Relaxed structures: Bi2Te2S on InSe

In the stack, the two sheets are strained by up to about 3% to share a cell.

The stack (Bi24In26S12Se26Te24), relaxed in r2SCAN+rVV10:
112
Lattice="14.5808 0 0 7.2904 12.6273 0 0 0 29.9212" pbc="T T F"
Se 8.414 0.326 7.013
Se 4.488 1.296 7.014
Se 15.143 2.266 7.014
Se 11.215 3.238 7.013
Se 7.29 4.209 7.014
Se 3.366 5.177 7.013
Se 14.02 6.152 7.013
Se 10.091 7.124 7.013
Se 6.169 8.094 7.014
Se 16.823 9.067 7.013
Se 12.898 10.036 7.013
Se 8.972 11.008 7.015
Se 19.628 11.981 7.014
In 0 0 8.276
In 10.654 0.973 8.273
In 6.732 1.942 8.274
In 2.806 2.914 8.272
In 13.458 3.886 8.27
In 9.534 4.858 8.274
In 5.607 5.827 8.273
In 16.267 6.8 8.269
In 12.336 7.767 8.271
In 8.411 8.741 8.273
In 19.066 9.712 8.271
In 15.138 10.689 8.271
In 11.218 11.656 8.272
In 10.653 0.972 11.067
In 6.729 1.945 11.067
In 2.809 2.912 11.063
In 13.459 3.877 11.057
In 9.533 4.854 11.066
In 5.615 5.83 11.063
In 16.267 6.8 11.051
In 12.332 7.769 11.056
In 8.412 8.741 11.068
In 19.07 9.718 11.061
In 15.135 10.691 11.057
In 11.211 11.658 11.065
In 7.291 12.625 11.074
Se 8.401 0.323 12.331
Se 4.488 1.295 12.337
Se 15.152 2.27 12.328
Se 11.221 3.234 12.332
Se 7.292 4.211 12.338
Se 3.373 5.194 12.314
Se 14.028 6.146 12.294
Se 10.097 7.111 12.328
Se 6.165 8.101 12.332
Se 16.813 9.075 12.301
Se 12.889 10.026 12.312
Se 8.974 11.004 12.34
Se 19.622 11.983 12.336
Te 2.739 0.173 15.84
Te 10.037 0.169 15.846
Te 6.388 2.274 15.842
Te 13.663 2.275 15.849
Te 10.024 4.385 15.846
Te 6.387 6.474 15.846
Te 10.033 8.599 15.849
Te 6.389 10.687 15.841
Te 2.73 4.369 15.862
Te 13.668 6.492 15.877
Te 17.33 8.577 15.872
Te 13.688 10.704 15.862
Bi 0.311 0.168 17.64
Bi 7.601 0.171 17.644
Bi 3.955 2.27 17.644
Bi 11.247 2.274 17.643
Bi 7.599 4.38 17.641
Bi 11.242 6.484 17.649
Bi 7.599 8.591 17.642
Bi 11.241 10.693 17.645
Bi 18.54 10.697 17.647
Bi 14.891 4.375 17.653
Bi 3.958 6.483 17.651
Bi 14.89 8.589 17.659
S 5.171 0.172 19.4
S 12.459 0.172 19.395
S 1.524 2.274 19.391
S 8.816 2.276 19.402
S 5.172 4.374 19.399
S 12.459 4.379 19.396
S 8.813 6.485 19.401
S 16.104 6.484 19.397
S 5.172 8.586 19.391
S 12.461 8.591 19.392
S 8.818 10.692 19.388
S 16.111 10.692 19.395
Bi 10.028 0.173 21.148
Bi 6.387 2.276 21.145
Bi 2.743 4.38 21.15
Bi 10.028 4.377 21.146
Bi 6.387 6.482 21.148
Bi 13.675 10.695 21.15
Bi 2.743 0.172 21.151
Bi 13.674 2.275 21.15
Bi 13.675 6.483 21.151
Bi 10.03 8.585 21.15
Bi 17.32 8.588 21.15
Bi 6.384 10.693 21.152
Te 0.31 0.17 22.939
Te 7.601 0.169 22.941
Te 3.954 2.274 22.941
Te 11.246 2.275 22.941
Te 7.6 4.379 22.941
Te 14.89 4.379 22.94
Te 3.955 6.483 22.94
Te 11.246 6.485 22.94
Te 7.601 8.589 22.94
Te 14.891 8.588 22.94
Te 11.246 10.693 22.94
Te 18.537 10.692 22.94
